Relaxed structures: Rb2AgBi

In Rb2AgBi, every Ag atom was replaced by Li, Cu or Au. Each began in the structure of Rb2AgBi, and the atoms and the lattice relaxed within its symmetry.

Rb2AgBi (Cmcm), relaxed in PBEsol (our DFT code):
{"group": "Cmcm", "cell": {"a": 11.08, "b": 8.416, "c": 6.564}, "sites": [["Ag", "4a", 0, 0, 0], ["Bi", "4c", 0, 0.2632, 0.75], ["Rb", "8g", 0.1708, 0.3429, 0.25]]}

Rb2AgBi (Cmcm), relaxed in r2SCAN (our DFT code):
{"group": "Cmcm", "cell": {"a": 11.178, "b": 8.54, "c": 6.673}, "sites": [["Ag", "4a", 0, 0, 0], ["Bi", "4c", 0, 0.2606, 0.75], ["Rb", "8g", 0.1697, 0.3437, 0.25]]}

Rb2AgBi (Cmcm), relaxed in r2SCAN+SOC (our DFT code):
{"group": "Cmcm", "cell": {"a": 11.155, "b": 8.559, "c": 6.652}, "sites": [["Ag", "4a", 0, 0, 0], ["Bi", "4c", 0, 0.2617, 0.75], ["Rb", "8g", 0.1703, 0.3441, 0.25]]}

Rb2AgBi (Cmcm), relaxed in LDA (SIESTA):
{"group": "Cmcm", "cell": {"a": 10.802, "b": 8.334, "c": 6.338}, "sites": [["Ag", "4a", 0, 0, 0], ["Bi", "4c", 0, 0.2713, 0.75], ["Rb", "8g", 0.173, 0.3439, 0.25]]}

Rb2LiBi (Cmcm), relaxed in PBEsol (our DFT code):
{"group": "Cmcm", "cell": {"a": 11.109, "b": 8.839, "c": 6.535}, "sites": [["Bi", "4c", 0, 0.2501, 0.75], ["Li", "4a", 0, 0, 0], ["Rb", "8g", 0.1689, 0.3628, 0.25]]}

Rb2LiBi (Cmcm), relaxed in r2SCAN+SOC (our DFT code):
{"group": "Cmcm", "cell": {"a": 11.247, "b": 8.929, "c": 6.629}, "sites": [["Bi", "4c", 0, 0.2465, 0.75], ["Li", "4a", 0, 0, 0], ["Rb", "8g", 0.168, 0.3637, 0.25]]}

Rb2CuBi (Cmcm), relaxed in PBEsol (our DFT code):
{"group": "Cmcm", "cell": {"a": 11.169, "b": 7.871, "c": 6.679}, "sites": [["Bi", "4c", 0, 0.2469, 0.75], ["Cu", "4a", 0, 0, 0], ["Rb", "8g", 0.1654, 0.3263, 0.25]]}

Rb2CuBi (Cmcm), relaxed in r2SCAN+SOC (our DFT code):
{"group": "Cmcm", "cell": {"a": 11.259, "b": 7.962, "c": 6.785}, "sites": [["Bi", "4c", 0, 0.2434, 0.75], ["Cu", "4a", 0, 0, 0], ["Rb", "8g", 0.1648, 0.3273, 0.25]]}

Rb2AuBi (Cmcm), relaxed in r2SCAN+SOC (our DFT code):
{"group": "Cmcm", "cell": {"a": 11.222, "b": 7.917, "c": 7.133}, "sites": [["Au", "4a", 0, 0, 0], ["Bi", "4c", 0, 0.2636, 0.75], ["Rb", "8g", 0.1668, 0.3119, 0.25]]}

Rb2AuBi (Cmcm), relaxed in LDA (SIESTA):
{"group": "Cmcm", "cell": {"a": 10.774, "b": 7.94, "c": 6.541}, "sites": [["Au", "4a", 0, 0, 0], ["Bi", "4c", 0, 0.2794, 0.75], ["Rb", "8g", 0.1721, 0.3234, 0.25]]}

Rb2AuBi (Cmcm), held on the lattice of Rb2AgBi, relaxed in HSE06 (our DFT code):
{"group": "Cmcm", "cell": {"a": 11.231, "b": 8.618, "c": 6.713}, "sites": [["Au", "4a", 0, 0, 0], ["Bi", "4c", 0, 0.2542, 0.75], ["Rb", "8g", 0.1693, 0.335, 0.25]]}

Rb2AuBi (Cmcm), held on the lattice of Rb2AgBi, relaxed in PBEsol (our DFT code):
{"group": "Cmcm", "cell": {"a": 11.08, "b": 8.416, "c": 6.564}, "sites": [["Au", "4a", 0, 0, 0], ["Bi", "4c", 0, 0.2612, 0.75], ["Rb", "8g", 0.1694, 0.331, 0.25]]}

Rb2AuBi (Cmcm), held on the lattice of Rb2AgBi, relaxed in r2SCAN (our DFT code):
{"group": "Cmcm", "cell": {"a": 11.178, "b": 8.544, "c": 6.671}, "sites": [["Au", "4a", 0, 0, 0], ["Bi", "4c", 0, 0.2577, 0.75], ["Rb", "8g", 0.1682, 0.3305, 0.25]]}

Rb2AuBi (Cmcm), held on the lattice of Rb2AgBi, relaxed in r2SCAN+SOC (our DFT code):
{"group": "Cmcm", "cell": {"a": 11.156, "b": 8.557, "c": 6.653}, "sites": [["Au", "4a", 0, 0, 0], ["Bi", "4c", 0, 0.2578, 0.75], ["Rb", "8g", 0.1686, 0.3301, 0.25]]}
